Relaxed structures: Li2BaSiO4

Biaxial strain was applied to Li2BaSiO4 in the (100) plane. Positive strain is tensile. Indices refer to the conventional cell of the ordered crystal (I-42m). The atoms and the rest of the lattice relaxed, so that the only stress is the imposed one.

Li2BaSiO4 (I-42m), relaxed in PBEsol+D3(BJ) (Quantum ESPRESSO):
{"group": "I-42m", "cell": {"a": 5.252, "c": 6.914}, "sites": [["Ba", "2a", 0, 0, 0], ["Li", "4d", 0, 0.5, 0.25], ["O", "8i", 0.1785, 0.1785, 0.3579], ["Si", "2b", 0, 0, 0.5]]}

Li2BaSiO4 (I-42m), relaxed in r2SCAN+rVV10 (VASP):
{"group": "I-42m", "cell": {"a": 5.285, "c": 6.998}, "sites": [["Ba", "2a", 0, 0, 0], ["Li", "4d", 0, 0.5, 0.25], ["O", "8i", 0.1772, 0.1772, 0.36], ["Si", "2b", 0, 0, 0.5]]}

Li2BaSiO4 (I-42m), -2% biaxial strain in the (100) plane, relaxed in r2SCAN (VASP):
{"group": "I222", "cell": {"a": 5.189, "b": 5.4, "c": 6.888}, "sites": [["Ba", "2a", 0, 0, 0], ["Li", "4j", 0, 0.5, 0.2451], ["O", "8k", 0.1805, 0.1742, 0.641], ["Si", "2c", 0, 0, 0.5]]}

Li2BaSiO4 (I-42m), -2% biaxial strain in the (100) plane, relaxed in PBEsol (VASP):
{"group": "I222", "cell": {"a": 5.18, "b": 5.387, "c": 6.834}, "sites": [["Ba", "2a", 0, 0, 0], ["Li", "4j", 0, 0.5, 0.2447], ["O", "8k", 0.1819, 0.176, 0.6424], ["Si", "2c", 0, 0, 0.5]]}

Li2BaSiO4 (I-42m), -2% biaxial strain in the (100) plane, relaxed in r2SCAN+rVV10 (VASP):
{"group": "I222", "cell": {"a": 5.179, "b": 5.387, "c": 6.859}, "sites": [["Ba", "2a", 0, 0, 0], ["Li", "4j", 0, 0.5, 0.2447], ["O", "8k", 0.1806, 0.1746, 0.6415], ["Si", "2c", 0, 0, 0.5]]}

Li2BaSiO4 (I-42m), -1% biaxial strain in the (100) plane, relaxed in r2SCAN (VASP):
{"group": "I222", "cell": {"a": 5.242, "b": 5.345, "c": 6.958}, "sites": [["Ba", "2a", 0, 0, 0], ["Li", "4j", 0, 0.5, 0.2481], ["O", "8k", 0.1786, 0.1756, 0.6403], ["Si", "2c", 0, 0, 0.5]]}

Li2BaSiO4 (I-42m), -1% biaxial strain in the (100) plane, relaxed in PBEsol (VASP):
{"group": "I222", "cell": {"a": 5.233, "b": 5.336, "c": 6.903}, "sites": [["Ba", "2a", 0, 0, 0], ["Li", "4j", 0, 0.5, 0.2472], ["O", "8k", 0.1802, 0.1772, 0.6416], ["Si", "2c", 0, 0, 0.5]]}

Li2BaSiO4 (I-42m), -1% biaxial strain in the (100) plane, relaxed in r2SCAN+rVV10 (VASP):
{"group": "I222", "cell": {"a": 5.231, "b": 5.335, "c": 6.929}, "sites": [["Ba", "2a", 0, 0, 0], ["Li", "4j", 0, 0.5, 0.2475], ["O", "8k", 0.1789, 0.1759, 0.6408], ["Si", "2c", 0, 0, 0.5]]}

Li2BaSiO4 (I-42m), +1% biaxial strain in the (100) plane, relaxed in r2SCAN (VASP):
{"group": "I222", "cell": {"a": 5.246, "b": 5.348, "c": 7.099}, "sites": [["Ba", "2a", 0, 0, 0], ["Li", "4j", 0, 0.5, 0.2469], ["O", "8k", 0.1785, 0.1753, 0.3615], ["Si", "2c", 0, 0, 0.5]]}

Li2BaSiO4 (I-42m), +1% biaxial strain in the (100) plane, relaxed in PBEsol (VASP):
{"group": "I222", "cell": {"a": 5.238, "b": 5.339, "c": 7.043}, "sites": [["Ba", "2a", 0, 0, 0], ["Li", "4j", 0, 0.5, 0.2472], ["O", "8k", 0.1799, 0.177, 0.3602], ["Si", "2c", 0, 0, 0.5]]}

Li2BaSiO4 (I-42m), +1% biaxial strain in the (100) plane, relaxed in r2SCAN+rVV10 (VASP):
{"group": "I222", "cell": {"a": 5.236, "b": 5.337, "c": 7.069}, "sites": [["Ba", "2a", 0, 0, 0], ["Li", "4j", 0, 0.5, 0.2472], ["O", "8k", 0.1786, 0.1756, 0.3609], ["Si", "2c", 0, 0, 0.5]]}

Li2BaSiO4 (I-42m), +2% biaxial strain in the (100) plane, relaxed in r2SCAN (VASP):
{"group": "I222", "cell": {"a": 5.201, "b": 5.401, "c": 7.169}, "sites": [["Ba", "2a", 0, 0, 0], ["Li", "4j", 0, 0.5, 0.2454], ["O", "8k", 0.1798, 0.1738, 0.3626], ["Si", "2c", 0, 0, 0.5]]}

Li2BaSiO4 (I-42m), +2% biaxial strain in the (100) plane, relaxed in PBEsol (VASP):
{"group": "I222", "cell": {"a": 5.192, "b": 5.392, "c": 7.112}, "sites": [["Ba", "2a", 0, 0, 0], ["Li", "4j", 0, 0.5, 0.2443], ["O", "8k", 0.1813, 0.1754, 0.3613], ["Si", "2c", 0, 0, 0.5]]}

Li2BaSiO4 (I-42m), +2% biaxial strain in the (100) plane, relaxed in PBEsol+D3(BJ) (Quantum ESPRESSO):
{"group": "I222", "cell": {"a": 5.158, "b": 5.358, "c": 7.051}, "sites": [["Ba", "2a", 0, 0, 0], ["Li", "4j", 0, 0.5, 0.2451], ["O", "8k", 0.1811, 0.1754, 0.3598], ["Si", "2c", 0, 0, 0.5]]}

Li2BaSiO4 (I-42m), +2% biaxial strain in the (100) plane, relaxed in r2SCAN+rVV10 (VASP):
{"group": "I222", "cell": {"a": 5.189, "b": 5.39, "c": 7.139}, "sites": [["Ba", "2a", 0, 0, 0], ["Li", "4j", 0, 0.5, 0.2445], ["O", "8k", 0.18, 0.1741, 0.3619], ["Si", "2c", 0, 0, 0.5]]}

Li2BaSiO4 (I-42m), +2% biaxial strain in the (100) plane, other dimensions held, relaxed in r2SCAN (VASP):
{"group": "I222", "cell": {"a": 5.295, "b": 5.401, "c": 7.169}, "sites": [["Ba", "2a", 0, 0, 0], ["Li", "4j", 0, 0.5, 0.2461], ["O", "8k", 0.1779, 0.1741, 0.363], ["Si", "2c", 0, 0, 0.5]]}

Li2BaSiO4 (I-42m), +2% biaxial strain in the (100) plane, other dimensions held, relaxed in PBEsol (VASP):
{"group": "I222", "cell": {"a": 5.286, "b": 5.392, "c": 7.112}, "sites": [["Ba", "2a", 0, 0, 0], ["Li", "4j", 0, 0.5, 0.2465], ["O", "8k", 0.1794, 0.1759, 0.3617], ["Si", "2c", 0, 0, 0.5]]}

Li2BaSiO4 (I-42m), +2% biaxial strain in the (100) plane, other dimensions held, relaxed in r2SCAN+rVV10 (VASP):
{"group": "I222", "cell": {"a": 5.284, "b": 5.39, "c": 7.139}, "sites": [["Ba", "2a", 0, 0, 0], ["Li", "4j", 0, 0.5, 0.2466], ["O", "8k", 0.178, 0.1746, 0.3624], ["Si", "2c", 0, 0, 0.5]]}
